Relaxed crystal structures

Fe5O4F4 (R3m), relaxed in r2SCAN+U:
{"group": "R3m", "cell": {"a": 6.093, "c": 14.676}, "sites": [["Fe", "3a", 0, 0, 0], ["Fe", "3a", 0, 0, 0.359], ["Fe", "9b", 0.1604, 0.8396, 0.2071], ["O", "3a", 0, 0, 0.1302], ["O", "9b", 0.1708, 0.8292, 0.9592], ["F", "3a", 0, 0, 0.607], ["F", "9b", 0.1442, 0.8558, 0.4547]]}

Fe5O5F3 (P1), relaxed in r2SCAN+U:
{"group": "P1", "cell": {"a": 5.983, "b": 6.005, "c": 6.018, "alpha": 90.41, "beta": 119.79, "gamma": 119.4}, "sites": [["Fe", "1a", 0, 0, 0], ["Fe", "1a", 0.0038, 0.0052, 0.4832], ["Fe", "1a", 0.4786, 0.9941, 0.4522], ["Fe", "1a", 0.4858, 0.4971, 0.4588], ["Fe", "1a", 0.7487, 0.3764, 0.0938], ["O", "1a", 0.0188, 0.7555, 0.2408], ["O", "1a", 0.021, 0.2612, 0.2344], ["O", "1a", 0.4834, 0.2458, 0.7002], ["O", "1a", 0.5039, 0.255, 0.2426], ["O", "1a", 0.542, 0.7712, 0.2944], ["F", "1a", 0.5066, 0.7543, 0.7125], ["F", "1a", 0.9552, 0.2171, 0.7275], ["F", "1a", 0.9646, 0.7483, 0.7365]]}

Fe7O9 (C2/m), relaxed in r2SCAN+U:
{"group": "C2/m", "cell": {"a": 9.745, "b": 2.924, "c": 11.441, "beta": 102.14}, "sites": [["Fe", "2a", 0, 0, 0], ["Fe", "4i", 0.7733, 0, 0.1294], ["Fe", "4i", 0.5699, 0, 0.2844], ["Fe", "4i", 0.8521, 0, 0.4316], ["O", "4i", 0.9131, 0, 0.2798], ["O", "4i", 0.6355, 0, 0.9484], ["O", "4i", 0.1383, 0, 0.1612], ["O", "4i", 0.2051, 0, 0.4013], ["O", "2d", 0, 0.5, 0.5]]}

Fe6O7F (Cm), relaxed in r2SCAN+U:
{"group": "Cm", "cell": {"a": 10.533, "b": 5.968, "c": 5.963, "beta": 124.32}, "sites": [["Fe", "2a", 0, 0, 0], ["Fe", "2a", 0.9763, 0, 0.4689], ["Fe", "2a", 0.3797, 0, 0.1631], ["Fe", "2a", 0.6219, 0, 0.8575], ["Fe", "4b", 0.2469, 0.2554, 0.4887], ["F", "2a", 0.2347, 0, 0.7383], ["O", "2a", 0.2306, 0, 0.2519], ["O", "2a", 0.7582, 0, 0.7402], ["O", "2a", 0.7514, 0, 0.2371], ["O", "4b", 0.0037, 0.2252, 0.2521], ["O", "4b", 0.4971, 0.2652, 0.7399]]}
